Relaxed structures from a DFT study of the reaction O-Hf(NEtMe)3* + NH3 → O-Hf(NH2)(NEtMe)2* + HNEtMe (co-reactant's ligand exchange; following O-H* + Hf(NEtMe)4 → O-Hf(NEtMe)3* + HNEtMe; the grafted Hf is bonded to one O and one OH of the surface) on α-cristobalite SiO2(101) with 4.9 single silanols per nm²

They can include metastable forms and reference structures, such as a clean host or a free molecule. Learned potentials proposed many of the starting structures, and made any amorphous part.

A slab (C6H33HfN3O64Si32), relaxed in r2SCAN+rVV10 with the first 40 atoms held:
139
Lattice="12.8567 0 0 -2.0524 12.6918 0 0 0 27.5" pbc="T T F"
H 7.08 2.814 6
H 3.353 5.987 6
H -0.375 9.16 6
H 8.755 12.333 6
H 1.73 0.184 6.474
H 10.859 3.357 6.474
H 7.132 6.53 6.474
H 3.405 9.703 6.474
O 5.86 1.102 7.332
O 2.133 4.275 7.332
O 11.262 7.448 7.332
O 7.535 10.621 7.332
Si 6.589 2.542 7.355
Si 2.862 5.715 7.355
Si -0.866 8.888 7.355
Si 8.264 12.061 7.355
Si 2.254 0.295 7.843
O 9.267 0.518 7.773
Si 11.383 3.467 7.843
O 5.539 3.691 7.773
Si 7.656 6.64 7.843
O 1.812 6.864 7.773
Si 3.929 9.813 7.843
O 10.941 10.037 7.773
O 0 2.816 7.898
O 9.129 5.989 7.898
O 5.402 9.162 7.898
O 1.675 12.335 7.898
Si 5.232 0.017 8.345
O 2.383 1.84 8.29
Si 1.505 3.19 8.345
O 11.512 5.013 8.29
Si 10.634 6.363 8.345
O 7.785 8.186 8.29
Si 6.907 9.536 8.345
O 4.058 11.358 8.29
O 7.806 2.577 8.414
O 4.078 5.75 8.414
O 0.351 8.923 8.414
O 9.481 12.096 8.414
Si 9.105 1.718 8.856
O 10.407 2.674 8.865
Si 5.379 4.894 8.85
O 6.681 5.85 8.862
Si 1.651 8.063 8.851
O 2.951 9.022 8.863
Si 10.779 11.238 8.853
O -0.775 12.193 8.863
O 5.228 0.661 9.825
O 1.52 3.819 9.829
O 10.658 7.004 9.824
O 6.924 10.2 9.816
O 1.474 7.452 10.335
O 10.571 10.666 10.349
O 8.92 1.147 10.361
O 5.204 4.326 10.35
O 9.22 5.328 11.24
O 5.459 8.526 11.19
Si 4.546 0.453 11.273
O 0.065 2.163 11.264
Si 0.852 3.581 11.275
Si 9.991 6.753 11.264
Si 6.251 9.936 11.251
O 1.702 11.736 11.268
O 3.573 1.689 11.619
O -0.168 4.795 11.595
O 8.958 7.95 11.596
O 5.223 11.129 11.619
Si 9.391 1.349 11.9
Si 5.674 4.56 11.883
Si 1.942 7.7 11.866
Si 11.064 10.854 11.881
O 3.417 7.103 12.148
O -0.328 10.227 12.094
O 10.86 0.74 12.161
O 7.139 3.939 12.151
O 5.811 6.131 12.236
O 2.055 9.272 12.181
O 9.498 2.911 12.289
Si 4.964 7.497 12.349
O -1.678 12.418 12.275
O 5.742 0.47 12.374
Si 12.413 1.111 12.396
O 1.997 3.617 12.412
Si 8.688 4.303 12.385
O 11.148 6.785 12.394
O 7.412 9.946 12.377
Si 1.214 10.642 12.377
Si -0.381 5.923 12.74
Si 8.732 9.08 12.736
Si 4.988 12.281 12.724
O 8.329 0.556 12.843
Si 3.347 2.799 12.793
O 4.61 3.816 12.835
O 0.889 6.922 12.822
O 10.004 10.069 12.826
O 8.922 4.998 13.844
O 5.227 8.22 13.79
O 1.482 11.228 13.832
O -0.22 1.781 13.866
H 6.144 8.192 14.102
H 0.683 1.746 14.214
O 3.072 2.133 14.227
H 9.832 4.966 14.171
O -0.724 5.21 14.165
O 8.368 8.362 14.154
O 4.605 11.573 14.168
H -0.313 4.357 14.341
H 8.727 7.48 14.306
H 4.876 10.65 14.285
H 3.856 1.729 14.729
H 2.748 7.915 14.961
H 1.811 0.093 15.134
H 5.988 1.332 15.233
H -1.048 10.442 15.22
H 10.475 11.585 15.425
Hf 2.419 11.695 15.511
N 5.115 0.997 15.623
C -1.469 11.2 15.885
C 2.877 7.751 16.032
C -0.461 12.324 16.103
H 3.901 7.417 16.195
H 2.205 6.946 16.338
H 5.295 9.25 16.432
H 4.934 1.538 16.461
N 3.383 10.182 16.467
H 1.507 9.286 16.629
H 1.147 0.422 16.728
H 5.299 10.992 16.739
N 0.8 11.883 16.697
C 2.557 9.023 16.808
H 11.11 10.717 16.823
C 4.751 10.066 16.927
H 2.641 8.828 17.889
H 4.793 9.871 18.008
C 0.69 11.579 18.109
H -0.018 10.764 18.312
H 1.661 11.276 18.506
H 0.351 12.456 18.678

A slab (C6H33HfN3O64Si32), relaxed in r2SCAN+rVV10 with the first 40 atoms held:
139
Lattice="12.8567 0 0 -2.0524 12.6918 0 0 0 27.5" pbc="T T F"
H 7.08 2.814 6
H 3.353 5.987 6
H -0.375 9.16 6
H 8.755 12.333 6
H 1.73 0.184 6.474
H 10.859 3.357 6.474
H 7.132 6.53 6.474
H 3.405 9.703 6.474
O 5.86 1.102 7.332
O 2.133 4.275 7.332
O 11.262 7.448 7.332
O 7.535 10.621 7.332
Si 6.589 2.542 7.355
Si 2.862 5.715 7.355
Si -0.866 8.888 7.355
Si 8.264 12.061 7.355
Si 2.254 0.294 7.843
O 9.266 0.518 7.774
Si 11.383 3.467 7.843
O 5.539 3.691 7.774
Si 7.656 6.64 7.843
O 1.812 6.864 7.774
Si 3.929 9.813 7.843
O 10.942 10.037 7.774
O 0 2.816 7.898
O 9.129 5.989 7.898
O 5.402 9.162 7.898
O 1.675 12.335 7.898
Si 5.232 0.017 8.345
O 2.383 1.84 8.29
Si 1.505 3.19 8.345
O 11.512 5.013 8.29
Si 10.634 6.363 8.345
O 7.785 8.186 8.29
Si 6.907 9.536 8.345
O 4.058 11.358 8.29
O 7.806 2.577 8.414
O 4.078 5.75 8.414
O 0.351 8.923 8.414
O 9.48 12.096 8.414
Si 1.651 8.062 8.849
Si 9.108 1.719 8.853
O 10.407 2.677 8.865
Si 5.379 4.892 8.852
O 6.679 5.85 8.862
O 2.951 9.021 8.863
Si 10.78 11.238 8.853
O -0.776 12.194 8.863
O 5.225 0.667 9.822
O 1.518 3.835 9.821
O 10.653 7.01 9.822
O 6.912 10.191 9.822
O 1.471 7.442 10.329
O 10.584 10.659 10.347
O 8.942 1.142 10.357
O 5.204 4.317 10.351
O 9.183 5.372 11.247
O 5.442 8.555 11.243
Si 4.544 0.475 11.273
O 0.065 2.194 11.266
Si 0.849 3.613 11.267
Si 9.977 6.784 11.263
Si 6.244 9.959 11.267
O 1.701 11.757 11.284
O 3.565 1.709 11.612
O -0.174 4.826 11.583
O 8.963 7.997 11.59
O 5.234 11.171 11.628
Si 9.415 1.378 11.89
Si 5.671 4.558 11.884
Si 1.937 7.704 11.857
Si 11.077 10.871 11.878
O 2.064 9.279 12.144
O -0.319 10.241 12.114
O 10.877 0.769 12.184
O 9.52 2.947 12.241
O 7.136 3.939 12.16
O 5.805 6.132 12.219
O 3.404 7.094 12.152
O -1.659 12.44 12.239
O 5.744 0.51 12.369
Si 12.437 1.132 12.397
O 2 3.66 12.397
Si 8.684 4.321 12.381
O 11.131 6.803 12.398
Si 4.949 7.491 12.37
O 7.408 9.978 12.391
Si 1.23 10.647 12.382
Si -0.393 5.947 12.734
Si 8.736 9.119 12.739
Si 5.001 12.337 12.718
O 8.343 0.609 12.838
Si 3.332 2.817 12.787
O 4.609 3.817 12.845
O 0.874 6.949 12.82
O 10.008 10.108 12.83
O 5.189 8.155 13.841
O 1.531 11.198 13.843
O -0.158 1.776 13.871
O 8.928 4.981 13.852
H 0.764 1.777 14.17
O 3.009 2.147 14.21
H 9.843 4.954 14.167
O -0.731 5.23 14.158
H 6.104 8.141 14.154
O 8.377 8.401 14.159
O 4.624 11.676 14.182
H -0.285 4.4 14.355
H 8.802 7.56 14.354
H 5.007 10.822 14.426
H 3.756 1.7 14.738
H 2.525 8.564 14.719
H -1.007 10.509 15.12
H 5.816 1.363 15.288
H 1.989 0.118 15.375
H 10.598 11.721 15.428
Hf 2.489 11.607 15.53
N 4.962 0.967 15.665
C 2.278 8.382 15.768
H 2.094 7.314 15.882
C -1.398 11.208 15.863
H 1.346 8.908 16.002
C -0.32 12.212 16.257
H 4.322 8.271 16.41
H 4.758 1.457 16.528
N 3.675 10.264 16.507
C 3.416 8.843 16.66
H 11.104 10.634 16.721
N 0.904 11.602 16.774
H 5.758 10.165 16.902
H 1.333 0.231 16.998
H 5.025 11.762 17.118
C 4.851 10.689 17.242
H 3.185 8.614 17.714
H 0.023 10.176 18.082
C 0.742 11.006 18.082
H 4.753 10.493 18.32
H 1.698 10.615 18.433
H 0.386 11.745 18.815

A slab (C6H33HfN3O64Si32), relaxed in r2SCAN+rVV10 with the first 40 atoms held:
139
Lattice="12.8567 0 0 -2.0524 12.6918 0 0 0 27.5" pbc="T T F"
H 7.08 2.814 6
H 3.353 5.987 6
H -0.375 9.16 6
H 8.755 12.333 6
H 1.73 0.184 6.474
H 10.859 3.357 6.474
H 7.132 6.53 6.474
H 3.405 9.703 6.474
O 5.86 1.102 7.332
O 2.133 4.275 7.332
O 11.262 7.448 7.332
O 7.535 10.621 7.332
Si 6.589 2.542 7.355
Si 2.862 5.715 7.355
Si -0.866 8.888 7.355
Si 8.264 12.061 7.355
Si 2.254 0.294 7.843
O 9.266 0.518 7.774
Si 11.383 3.467 7.843
O 5.539 3.691 7.774
Si 7.656 6.64 7.843
O 1.812 6.864 7.774
Si 3.929 9.813 7.843
O 10.942 10.037 7.774
O 0 2.816 7.898
O 9.129 5.989 7.898
O 5.402 9.162 7.898
O 1.675 12.335 7.898
Si 5.232 0.017 8.345
O 2.383 1.84 8.29
Si 1.505 3.19 8.345
O 11.512 5.013 8.29
Si 10.634 6.363 8.345
O 7.785 8.186 8.29
Si 6.907 9.536 8.345
O 4.058 11.358 8.29
O 7.806 2.577 8.414
O 4.078 5.75 8.414
O 0.351 8.923 8.414
O 9.48 12.096 8.414
Si 9.101 1.719 8.847
Si 5.381 4.894 8.845
O 10.408 2.67 8.865
O 6.68 5.852 8.863
Si 1.65 8.066 8.855
O 2.956 9.014 8.865
Si 10.776 11.238 8.851
O -0.775 12.189 8.867
O 5.323 0.699 9.786
O 10.683 6.997 9.825
O 6.843 10.179 9.842
O 1.571 3.731 9.879
O 8.874 1.135 10.334
O 5.203 4.311 10.334
O 10.535 10.672 10.346
O 1.448 7.505 10.359
O 1.836 11.601 11.045
Si 4.592 0.365 11.169
O 9.277 5.257 11.197
O 0.079 2.097 11.306
Si 10.041 6.683 11.265
O 5.535 8.479 11.333
Si 6.277 9.921 11.338
Si 0.976 3.449 11.359
O 3.543 1.542 11.485
O 8.999 7.853 11.641
O 0.015 4.705 11.711
Si 9.394 1.299 11.853
Si 5.686 4.485 11.864
Si 1.948 7.706 11.888
O -0.273 10.214 11.942
Si 11.09 10.803 11.86
O 5.251 11.056 11.869
O 10.85 0.626 12.013
O 7.177 3.892 12.087
O 3.411 7.059 12.095
O 5.727 0.435 12.317
O 9.557 2.857 12.263
Si 8.727 4.239 12.336
O 5.78 6.038 12.294
O 2.08 9.263 12.296
Si 1.253 10.663 12.252
O -1.69 12.345 12.348
Si 12.372 1.026 12.377
O 11.208 6.665 12.382
Si 4.949 7.418 12.41
O 7.529 9.925 12.366
O 2.08 3.329 12.549
O 8.349 0.567 12.837
Si 3.485 2.52 12.791
O 4.661 3.652 12.779
Si -0.302 5.864 12.786
Si 8.799 9.013 12.753
O 10.115 9.952 12.836
O 0.914 6.926 12.865
Si 4.981 12.308 12.882
O 1.434 11.48 13.604
O 12.494 1.725 13.849
O 8.936 4.935 13.804
O 5.062 8.035 13.914
O 3.673 1.631 14.111
H 6.316 2.557 14.131
H 9.849 4.927 14.125
O -0.648 5.186 14.231
H 5.956 8.23 14.222
O 8.439 8.32 14.185
H 8.7 7.398 14.286
H -0.263 4.315 14.383
O 4.49 12.01 14.37
H -0.101 1.144 14.569
H 3.231 9.865 14.782
Hf 2.529 12.62 14.839
H 7.686 1.779 14.935
C 6.791 2.378 15.092
H -0.961 11.916 15.14
H 7.075 3.342 15.521
N 2.937 10.35 15.627
H 2.118 1.374 15.804
N 5.865 1.623 15.958
H 2.117 9.872 15.984
H 5.103 2.242 16.227
C -1.083 12.283 16.163
H -0.011 0.073 16.263
H 3.694 10.212 16.287
C 2.101 0.555 16.526
N 1.368 12.612 16.554
H -1.106 11.414 16.823
H 7.26 0.391 16.872
C 6.524 1.137 17.187
H 1.895 1.001 17.512
H 8.026 2.682 17.517
H 5.76 0.629 17.777
C 1.54 11.86 17.777
H 0.858 10.999 17.862
H 2.555 11.47 17.871
C 7.185 2.217 18.031
H 6.469 3 18.295
H 1.357 12.489 18.662
H 7.561 1.783 18.959
